Relaxed structures from a DFT study of interstitial Cl in amorphous InGaZnO4

They can include metastable forms and reference structures, such as a clean host or a free molecule. Learned potentials proposed many of the starting structures, and made any amorphous part.

A periodic cell (ClGa24In24O96Zn24, charge -1), relaxed in r2SCAN:
169
Lattice="12.9342 0 0 0 12.9342 0 0 0 12.9342" pbc="T T T"
O 1.069 1.357 0.019
O 4.917 4.942 0.037
Zn 5.49 0.956 0.132
O 12.05 3.216 0.135
In 7.619 8.772 0.062
O 0.44 11.281 0.092
In 10.226 11.834 0.206
O 11.517 8.632 0.27
O 1.891 4.348 0.365
In 10.256 4.108 0.576
O 5.354 12.007 0.696
O 8.261 5.165 0.777
O 8.914 2.537 0.902
Zn 3.728 3.729 0.893
O 10.858 6.106 0.934
O 2.635 9.588 1.043
O 0.906 6.987 1.053
Zn 7.185 3.539 1.205
Zn 7.224 11.48 1.315
O 11.014 0.352 1.415
Zn 2.203 1.325 1.583
Zn 12.188 1.919 1.565
In 4.671 9.957 1.573
Ga 1.509 10.991 1.589
O 4.676 7.552 1.675
O 8.97 8.121 1.737
O 6.695 9.658 1.826
O 2.711 12.387 1.814
Ga 10.655 8.921 1.884
In 2.566 7.632 2.023
O 7.878 0.083 2.076
Ga 8.839 6.301 2.099
Zn 12.373 6.396 2.143
O 10.371 10.709 2.164
O 5.837 3.92 2.524
O 3.083 2.829 2.576
In 9.444 1.378 2.671
O 10.828 2.993 2.672
O 0.485 1.013 2.786
In 5.298 5.884 2.907
Zn 11.973 12.29 2.866
O 0.353 10.869 2.984
O 5.2 0.635 3.073
O 3.122 5.913 3.235
O 7.254 6.59 3.179
O 11.655 7.995 3.169
O 0.036 4.972 3.271
Zn 7.449 8.653 3.318
Ga 3.741 12.474 3.33
Zn 4.904 2.516 3.408
In 1.897 4.212 3.6
O 9.73 5.663 3.597
O 4.213 10.708 3.605
Ga 6.903 0.125 3.716
O 2.24 8.787 3.692
O 10.464 0.027 4.09
O 7.857 1.622 4.209
In 11.322 4.194 4.283
In 0.266 9.186 4.318
In 9.677 10.996 4.328
O 7.468 11.366 4.294
Ga 0.996 1.107 4.524
O 9.03 9.011 4.477
O 2.78 0.43 4.676
Zn 7.883 5.495 4.799
In 10.399 7.388 4.878
O 6.221 8.922 4.904
O 1.023 2.876 4.994
Ga 3.288 9.669 5.026
O 5.526 5.861 5.103
Zn 2.384 6.723 5.08
O 11.52 9.98 5.186
O 0.595 7.314 5.317
O 5.087 2.792 5.39
Ga 6.191 10.887 5.598
O 12.861 0.163 5.67
O 2.816 4.813 5.734
O 5.936 12.906 5.697
O 10.969 2.782 5.837
Ga 5.349 7.586 5.836
O 3.604 7.988 5.84
O 11.144 5.594 5.88
O 8.003 3.995 5.998
Ga 4.627 4.512 6.006
O 8.58 6.842 6.009
O 1.645 10.105 6.013
In 7.105 2.033 6.107
Zn 7.908 8.602 6.141
In 10.806 0.662 6.153
In 4.144 0.935 6.266
O 4.444 10.572 6.272
O 9.991 11.591 6.449
Zn 1.019 11.897 6.584
Ga 9.591 3.508 6.836
In 1.476 3.49 6.922
In 12.626 6.568 7
O 10.909 8.035 7.021
Ga 11.123 9.957 6.998
O 7.299 10.227 7.058
O 8.934 1.717 7.155
O 2.794 12.587 7.413
O 6.184 7.661 7.458
O 3.268 2.482 7.588
Zn 9.595 6.452 7.622
O 5.321 4.63 7.741
Ga 1.25 9.438 7.794
Zn 8.67 11.392 7.799
O 5.791 1.582 7.945
O 12.709 10.714 7.872
Ga 3.718 11.047 7.942
O 0.64 1.877 8.003
O 0.583 4.965 7.989
O 9.829 4.608 8.308
O 0.677 7.83 8.314
O 10.96 0.516 8.504
Ga 4.802 3.041 8.529
Zn 2.178 1.016 8.704
O 10.149 10.231 8.709
In 6.606 6.078 8.783
In 6.269 9.365 8.776
O 2.586 9.996 8.845
O 8.389 7.229 8.931
O 5.226 11.186 8.953
Zn 5.991 0.057 9.127
Zn 9.11 1.222 9.054
O 7.947 12.596 9.065
Ga 12.294 1.612 9.266
In 11.567 11.622 9.528
Zn 0.44 4.46 9.824
Cl 4.591 7.732 9.831
O 11.81 3.219 9.969
In 9.498 8.622 9.992
Ga 10.095 3.987 10.057
Zn 0.238 7.564 10.143
O 0.024 0.105 10.21
O 7.673 9.751 10.242
O 8.961 2.586 10.344
O 4.549 3.224 10.292
O 2.953 0.688 10.37
O 7.01 4.997 10.436
O 11.292 7.669 10.534
O 1.603 3.142 10.774
In 7.885 11.695 10.985
O 0.549 5.906 11.104
O 5.977 12.679 11.127
Ga 3.233 2.3 11.16
O 0.897 9.065 11.204
O 11.144 10.807 11.427
Zn 5.883 3.925 11.537
O 10.029 5.12 11.508
O 3.006 11.302 11.637
O 9.275 0.107 11.701
In 2.897 9.209 11.709
In 1.467 12.684 11.672
Zn 8.039 5.944 11.783
O 9.064 7.704 11.887
Ga 4.803 11.469 11.884
Zn 8.461 1.823 12.069
Ga 10.779 6.99 12.197
Ga 12.514 9.81 12.216
O 4.967 9.651 12.312
Ga 0.774 3.12 12.416
O 3.098 7.154 12.36
O 6.525 7.19 12.359
O 6.609 2.426 12.571
Ga 1.593 6.024 12.572
Ga 4.862 6.768 12.832
O 8.359 10.725 12.82
O 3.79 1.965 12.895

A periodic cell (ClGa24In24O96Zn24, charge -1), relaxed in HSE06:
169
Lattice="12.9342 0 0 0 12.9342 0 0 0 12.9342" pbc="T T T"
O 1.075 1.367 0.017
O 4.899 4.962 0.033
Zn 5.471 0.966 0.076
O 12.043 3.217 0.148
In 7.653 8.755 0.11
O 0.461 11.282 0.098
In 10.195 11.836 0.219
O 11.511 8.646 0.277
O 1.878 4.362 0.351
In 10.251 4.117 0.548
O 5.339 12.015 0.685
O 8.272 5.17 0.78
O 8.921 2.55 0.902
Zn 3.707 3.738 0.881
O 10.879 6.097 0.914
O 0.929 6.979 1.061
O 2.631 9.588 1.071
Zn 7.184 3.546 1.196
Zn 7.199 11.49 1.287
O 11 0.341 1.421
Zn 2.177 1.331 1.601
Zn 12.158 1.922 1.581
In 4.673 9.941 1.573
Ga 1.509 10.999 1.605
O 4.653 7.54 1.686
O 8.985 8.105 1.749
O 6.69 9.657 1.83
O 2.699 12.399 1.831
Ga 10.664 8.918 1.899
O 7.894 0.058 2.091
Ga 8.823 6.292 2.114
Zn 12.382 6.381 2.14
In 2.561 7.625 2.052
O 10.358 10.7 2.165
O 5.829 3.928 2.518
O 3.072 2.843 2.577
In 9.438 1.375 2.67
O 10.811 2.981 2.693
O 0.473 1.025 2.802
In 5.29 5.88 2.912
Zn 11.967 12.29 2.872
O 0.343 10.86 2.982
O 5.208 0.627 3.098
O 3.12 5.906 3.248
O 7.241 6.588 3.177
O 11.656 7.985 3.179
O 0.035 4.953 3.281
Zn 7.449 8.656 3.329
Ga 3.748 12.471 3.329
Zn 4.901 2.517 3.403
In 1.898 4.214 3.616
O 9.724 5.66 3.598
O 4.195 10.698 3.575
Ga 6.914 0.119 3.718
O 2.226 8.788 3.693
O 10.454 0.017 4.098
O 7.856 1.617 4.205
In 11.311 4.191 4.281
In 0.263 9.182 4.322
In 9.682 10.994 4.341
O 7.475 11.373 4.317
Ga 1.006 1.113 4.531
O 9.046 9.013 4.476
O 2.79 0.432 4.673
Zn 7.882 5.486 4.806
In 10.395 7.379 4.876
O 6.235 8.923 4.913
O 1.064 2.873 5.012
Ga 3.288 9.669 5.011
O 5.523 5.864 5.103
Zn 2.398 6.718 5.108
O 11.537 9.998 5.187
O 0.612 7.322 5.327
O 5.093 2.795 5.39
Ga 6.207 10.896 5.617
O 12.868 0.179 5.677
O 2.829 4.813 5.749
O 5.94 12.916 5.718
O 10.963 2.775 5.827
Ga 5.363 7.588 5.835
O 3.625 7.997 5.821
O 11.158 5.601 5.863
O 8.006 3.972 5.992
Ga 4.638 4.511 6.011
O 8.584 6.84 5.998
O 1.651 10.103 6.005
In 10.81 0.655 6.145
In 7.108 2.02 6.101
Zn 7.917 8.604 6.134
O 4.449 10.584 6.237
In 4.149 0.941 6.253
O 10.005 11.586 6.458
Zn 1.013 11.888 6.576
Ga 9.586 3.482 6.832
In 1.495 3.49 6.933
In 12.631 6.568 6.985
O 10.909 8.035 6.996
Ga 11.139 9.953 6.996
O 8.938 1.697 7.139
O 7.31 10.225 7.06
O 2.805 12.587 7.397
O 6.189 7.668 7.457
O 3.286 2.476 7.576
Zn 9.59 6.427 7.606
O 5.328 4.634 7.743
Ga 1.256 9.428 7.78
Zn 8.692 11.365 7.821
O 5.811 1.592 7.947
O 12.721 10.711 7.872
Ga 3.72 11.041 7.905
O 0.659 1.894 8.022
O 0.592 4.97 7.969
O 9.84 4.584 8.294
O 0.642 7.841 8.307
O 10.976 0.512 8.508
Ga 4.816 3.04 8.52
Zn 2.195 1.004 8.691
O 10.182 10.216 8.719
In 6.583 6.099 8.803
In 6.265 9.371 8.763
O 2.615 9.964 8.797
O 8.397 7.2 8.926
O 5.231 11.182 8.903
Zn 9.118 1.212 9.043
Zn 6.01 0.041 9.104
O 7.963 12.585 9.075
Ga 12.305 1.611 9.268
In 11.58 11.619 9.526
Zn 0.445 4.472 9.812
Cl 4.665 7.708 9.85
O 11.815 3.22 9.962
Ga 10.1 3.979 10.049
In 9.486 8.601 9.976
Zn 0.227 7.587 10.147
O 0.025 0.1 10.21
O 7.695 9.764 10.185
O 8.981 2.573 10.337
O 4.532 3.224 10.275
O 2.927 0.699 10.38
O 6.987 5.016 10.444
O 11.279 7.682 10.546
O 1.589 3.156 10.784
In 7.873 11.68 10.984
Ga 3.212 2.314 11.148
O 0.569 5.925 11.088
O 5.963 12.641 11.113
O 0.878 9.086 11.216
O 11.154 10.855 11.444
Zn 5.85 3.935 11.531
O 10.02 5.113 11.496
O 2.986 11.31 11.631
O 9.222 0.091 11.74
In 1.455 12.696 11.677
Zn 8.03 5.953 11.784
In 2.847 9.231 11.786
O 9.058 7.71 11.882
Ga 4.778 11.46 11.889
Zn 8.457 1.834 12.067
Ga 10.77 7.005 12.203
Ga 12.499 9.835 12.229
O 3.099 7.17 12.338
O 4.917 9.65 12.326
Ga 0.764 3.127 12.423
O 6.529 7.209 12.406
O 6.607 2.439 12.563
Ga 1.601 6.036 12.56
Ga 4.855 6.785 12.832
O 8.341 10.707 12.811
O 3.789 1.988 12.872
